Relaxed structures from a DFT study of the etch step (*Si)3SiBr + Br(g) → (*Si)2SiBr2 + *Si• (Br• breaking the Si-Si back bond) on Si(111), with one Br on each top Si atom

They can include metastable forms and reference structures, such as a clean host or a free molecule. Learned potentials proposed many of the starting structures, and made any amorphous part.

A slab (Br10H9Si54, net moment 1 μB), relaxed in r2SCAN+rVV10 with the first 27 atoms held:
73
Lattice="11.531 0 0 -5.7655 9.9861 0 0 0 27.5" pbc="T T F"
H 1.922 1.11 6
H 5.765 1.11 6
H 9.609 1.11 6
H 0 4.438 6
H 3.844 4.438 6
H 7.687 4.438 6
H -1.922 7.767 6
H 1.922 7.767 6
H 5.766 7.767 6
Si 1.922 1.11 7.496
Si 5.765 1.11 7.496
Si 9.609 1.11 7.496
Si 0 4.438 7.496
Si 3.844 4.438 7.496
Si 7.687 4.438 7.496
Si -1.922 7.767 7.496
Si 1.922 7.767 7.496
Si 5.766 7.767 7.496
Si 0 0 8.28
Si 3.844 0 8.28
Si 7.687 0 8.28
Si -1.922 3.329 8.28
Si 1.922 3.329 8.28
Si 5.766 3.329 8.28
Si -3.844 6.657 8.28
Si 0 6.657 8.28
Si 3.844 6.657 8.28
Si 0.001 0 10.628
Si 7.688 0 10.628
Si -1.921 3.328 10.63
Si 1.922 3.327 10.629
Si 5.767 3.327 10.629
Si -3.843 6.656 10.629
Si 0 6.655 10.629
Si 3.844 6.657 10.629
Si -1.921 9.984 10.629
Si 0 2.218 11.418
Si 3.845 2.22 11.419
Si 7.688 2.218 11.419
Si -1.921 5.546 11.42
Si 1.923 5.546 11.415
Si 5.765 5.546 11.415
Si -3.842 8.877 11.414
Si 0.001 8.875 11.415
Si 3.844 8.877 11.414
Si -0.001 2.221 13.774
Si 3.846 2.218 13.778
Si 7.691 2.221 13.775
Si -1.921 5.548 13.776
Si 1.915 5.554 13.771
Si 5.774 5.554 13.77
Si -3.839 8.879 13.768
Si -0.001 8.878 13.769
Si 3.845 8.877 13.766
Si 1.92 1.111 14.544
Si 5.77 1.109 14.545
Si 9.61 1.107 14.545
Si 0 4.438 14.549
Si 7.689 4.438 14.55
Si 3.844 4.454 14.535
Si -1.92 7.768 14.544
Si 1.922 7.772 14.539
Si 5.769 7.774 14.536
Br 1.914 1.075 16.766
Br 5.779 1.073 16.767
Br 9.611 1.087 16.767
Br 3.835 4.298 16.781
Br 0.01 4.427 16.771
Br 7.673 4.428 16.771
Br 1.948 7.714 16.756
Br 5.744 7.716 16.752
Br -1.92 7.754 16.766
Br 3.883 5.859 19.315

A slab (Br10H9Si54, net moment 1 μB), relaxed in r2SCAN+rVV10 with the first 27 atoms held:
73
Lattice="11.531 0 0 -5.7655 9.9861 0 0 0 27.5" pbc="T T F"
H 1.922 1.11 6
H 5.765 1.11 6
H 9.609 1.11 6
H 0 4.438 6
H 3.844 4.438 6
H 7.687 4.438 6
H -1.922 7.767 6
H 1.922 7.767 6
H 5.766 7.767 6
Si 1.922 1.11 7.496
Si 5.765 1.11 7.496
Si 9.609 1.11 7.496
Si 0 4.438 7.496
Si 3.844 4.438 7.496
Si 7.687 4.438 7.496
Si -1.922 7.767 7.496
Si 1.922 7.767 7.496
Si 5.766 7.767 7.496
Si 0 0 8.28
Si 3.844 0 8.28
Si 7.687 0 8.28
Si -1.922 3.329 8.28
Si 1.922 3.329 8.28
Si 5.766 3.329 8.28
Si -3.844 6.657 8.28
Si 0 6.657 8.28
Si 3.844 6.657 8.28
Si 0.001 0.001 10.629
Si 3.845 0.001 10.629
Si 7.688 0.001 10.629
Si -1.921 3.33 10.628
Si 1.922 3.329 10.628
Si 5.768 3.329 10.628
Si -3.841 6.657 10.629
Si 0.001 6.658 10.629
Si 3.845 6.658 10.63
Si 0 2.22 11.416
Si 3.844 2.222 11.416
Si 7.689 2.22 11.417
Si -1.921 5.548 11.42
Si 1.923 5.547 11.418
Si 5.766 5.547 11.419
Si -3.843 8.876 11.415
Si 0.001 8.877 11.417
Si 3.845 8.877 11.417
Si 0.001 2.219 13.77
Si 3.846 2.211 13.77
Si 7.689 2.218 13.771
Si -1.921 5.548 13.776
Si 1.92 5.547 13.775
Si 5.772 5.546 13.776
Si -3.841 8.875 13.769
Si 0.001 8.875 13.77
Si 3.846 8.878 13.771
Si 1.919 1.108 14.54
Si 5.769 1.108 14.544
Si 9.611 1.111 14.544
Si -0.001 4.437 14.548
Si 3.843 4.434 14.543
Si -1.921 7.768 14.546
Si 1.923 7.769 14.543
Si 5.766 7.768 14.543
Si 7.691 4.436 14.55
Br 1.943 1.145 16.756
Br 5.753 1.148 16.761
Br 9.615 1.115 16.765
Br 0.022 4.441 16.769
Br 7.692 4.442 16.771
Br 3.869 4.524 16.787
Br -1.917 7.786 16.768
Br 1.924 7.782 16.763
Br 5.774 7.776 16.763
Br 3.809 2.944 19.38

A slab (Br10H9Si54), relaxed in r2SCAN+rVV10 with the first 27 atoms held:
73
Lattice="11.531 0 0 -5.7655 9.9861 0 0 0 27.5" pbc="T T F"
H 1.922 1.11 6
H 5.765 1.11 6
H 9.609 1.11 6
H 0 4.438 6
H 3.844 4.438 6
H 7.687 4.438 6
H -1.922 7.767 6
H 1.922 7.767 6
H 5.766 7.767 6
Si 1.922 1.11 7.496
Si 5.765 1.11 7.496
Si 9.609 1.11 7.496
Si 0 4.438 7.496
Si 3.844 4.438 7.496
Si 7.687 4.438 7.496
Si -1.922 7.767 7.496
Si 1.922 7.767 7.496
Si 5.766 7.767 7.496
Si 0 0 8.28
Si 3.844 0 8.28
Si 7.687 0 8.28
Si -1.922 3.329 8.28
Si 1.922 3.329 8.28
Si 5.766 3.329 8.28
Si -3.844 6.657 8.28
Si 0 6.657 8.28
Si 3.844 6.657 8.28
Si 3.86 0.006 10.628
Si 7.694 0.001 10.627
Si 1.914 3.315 10.629
Si 5.76 3.311 10.637
Si 9.609 3.326 10.621
Si 7.673 6.645 10.623
Si 0.016 6.662 10.63
Si 3.818 6.655 10.639
Si -5.763 9.984 10.619
Si -1.912 5.552 11.346
Si -3.824 8.867 11.338
Si -0.004 2.204 11.392
Si 3.837 2.226 11.431
Si 7.695 2.214 11.402
Si 1.928 5.518 11.432
Si 5.73 5.522 11.398
Si 0.023 8.88 11.421
Si 3.854 8.872 11.403
Si 0.001 2.206 13.74
Si 7.709 2.233 13.75
Si -1.842 5.608 13.667
Si 6.159 5.767 13.704
Si -3.717 8.906 13.659
Si 3.854 2.17 13.787
Si 1.873 5.534 13.797
Si 0.088 8.894 13.782
Si 3.889 8.864 13.752
Si 1.925 1.064 14.456
Si 9.62 1.097 14.518
Si -0.049 4.431 14.469
Si 7.899 4.442 14.492
Si -1.832 7.791 14.511
Si 5.916 7.94 14.488
Si 5.805 1.13 14.559
Si 1.995 7.741 14.562
Si 3.124 3.995 15.016
Br 4.953 5.137 15.621
Br 1.877 0.797 16.66
Br 9.6 1.074 16.748
Br 7.878 4.435 16.73
Br -0.286 4.493 16.675
Br -1.829 7.781 16.735
Br 5.921 7.927 16.729
Br 5.774 1.189 16.787
Br 2.028 7.681 16.791
Br 2.857 3.832 17.28

A slab (Br10H9Si54, net moment 1 μB), relaxed in r2SCAN+rVV10 with the first 27 atoms held:
73
Lattice="11.531 0 0 -5.7655 9.9861 0 0 0 27.5" pbc="T T F"
H 1.922 1.11 6
H 5.766 1.11 6
H 9.609 1.11 6
H 0 4.438 6
H 3.844 4.438 6
H 7.687 4.438 6
H -1.922 7.767 6
H 1.922 7.767 6
H 5.766 7.767 6
Si 1.922 1.11 7.496
Si 5.766 1.11 7.496
Si 9.609 1.11 7.496
Si 0 4.438 7.496
Si 3.844 4.438 7.496
Si 7.687 4.438 7.496
Si -1.922 7.767 7.496
Si 1.922 7.767 7.496
Si 5.766 7.767 7.496
Si 0 0 8.28
Si 3.844 0 8.28
Si 7.687 0 8.28
Si -1.922 3.329 8.28
Si 1.922 3.329 8.28
Si 5.766 3.329 8.28
Si -3.844 6.658 8.28
Si 0 6.658 8.28
Si 3.844 6.658 8.28
Si 3.84 0.021 10.642
Si 7.699 -0.001 10.628
Si -1.915 3.32 10.627
Si 1.933 3.335 10.637
Si 5.776 3.323 10.639
Si 3.843 6.646 10.637
Si 0.009 6.652 10.591
Si 7.667 6.652 10.642
Si -5.759 9.983 10.624
Si 0.013 2.212 11.41
Si 7.696 2.215 11.434
Si -1.909 5.556 11.352
Si 1.914 5.552 11.419
Si -3.843 8.877 11.425
Si 0.001 8.861 11.353
Si 3.857 8.87 11.41
Si 3.857 2.248 11.47
Si 5.747 5.522 11.47
Si -1.876 5.561 13.675
Si 0.014 8.828 13.677
Si 0.019 2.207 13.764
Si 7.704 2.21 13.799
Si 1.905 5.556 13.777
Si -3.837 8.874 13.786
Si 3.864 8.867 13.764
Si 3.883 2.198 13.852
Si 5.801 5.527 13.851
Si 5.8 1.003 14.485
Si 9.633 1.096 14.541
Si -0.014 4.427 14.494
Si 7.794 4.463 14.484
Si -1.904 7.758 14.508
Si 1.927 7.782 14.496
Si 1.936 1.109 14.577
Si 5.774 7.757 14.577
Si 4.424 4.104 15.124
Br 2.784 5.036 16.268
Br 5.761 0.564 16.653
Br -0.179 4.339 16.725
Br 8.152 4.726 16.651
Br -1.938 7.779 16.731
Br 1.927 7.965 16.726
Br 9.606 1.113 16.769
Br 1.943 1.153 16.804
Br 5.738 7.728 16.804
Br 5.298 3.598 17.14

A slab (Br10H9Si54), relaxed in r2SCAN+rVV10 with the first 27 atoms held:
73
Lattice="11.531 0 0 -5.7655 9.9861 0 0 0 27.5" pbc="T T F"
H 1.922 1.11 6
H 5.765 1.11 6
H 9.609 1.11 6
H 0 4.438 6
H 3.844 4.438 6
H 7.687 4.438 6
H -1.922 7.767 6
H 1.922 7.767 6
H 5.766 7.767 6
Si 1.922 1.11 7.496
Si 5.765 1.11 7.496
Si 9.609 1.11 7.496
Si 0 4.438 7.496
Si 3.844 4.438 7.496
Si 7.687 4.438 7.496
Si -1.922 7.767 7.496
Si 1.922 7.767 7.496
Si 5.766 7.767 7.496
Si 0 0 8.28
Si 3.844 0 8.28
Si 7.687 0 8.28
Si -1.922 3.329 8.28
Si 1.922 3.329 8.28
Si 5.766 3.329 8.28
Si -3.844 6.657 8.28
Si 0 6.657 8.28
Si 3.844 6.657 8.28
Si 3.847 0.018 10.624
Si 7.689 0 10.62
Si 5.779 3.343 10.637
Si 9.611 3.322 10.628
Si 1.911 3.351 10.639
Si 0.004 6.639 10.63
Si 7.689 6.641 10.628
Si 3.852 6.67 10.629
Si -5.763 9.985 10.619
Si -3.826 8.865 11.34
Si 0 8.864 11.346
Si 0.009 2.213 11.404
Si 7.695 2.214 11.403
Si 3.85 2.263 11.4
Si -1.915 5.527 11.422
Si 1.951 5.555 11.433
Si 5.756 5.551 11.433
Si 3.854 8.887 11.392
Si 3.852 1.772 13.706
Si -3.805 8.759 13.662
Si -0.011 8.77 13.666
Si 3.855 8.88 13.74
Si 0.029 2.187 13.752
Si 7.683 2.192 13.75
Si -1.899 5.462 13.782
Si 1.909 5.589 13.799
Si 5.808 5.567 13.789
Si 1.847 0.9 14.491
Si 5.867 0.916 14.49
Si 9.622 1.105 14.519
Si -1.901 7.677 14.512
Si 1.905 7.806 14.468
Si 5.808 7.791 14.456
Si 0.053 4.388 14.563
Si 7.682 4.394 14.558
Si 3.864 5.293 15.029
Br 3.823 3.131 15.622
Br 1.859 0.905 16.73
Br 5.865 0.932 16.729
Br 9.633 1.135 16.748
Br -1.892 7.68 16.736
Br 1.734 7.979 16.674
Br 6.005 7.963 16.662
Br 0.124 4.39 16.792
Br 7.618 4.39 16.787
Br 3.872 5.584 17.3
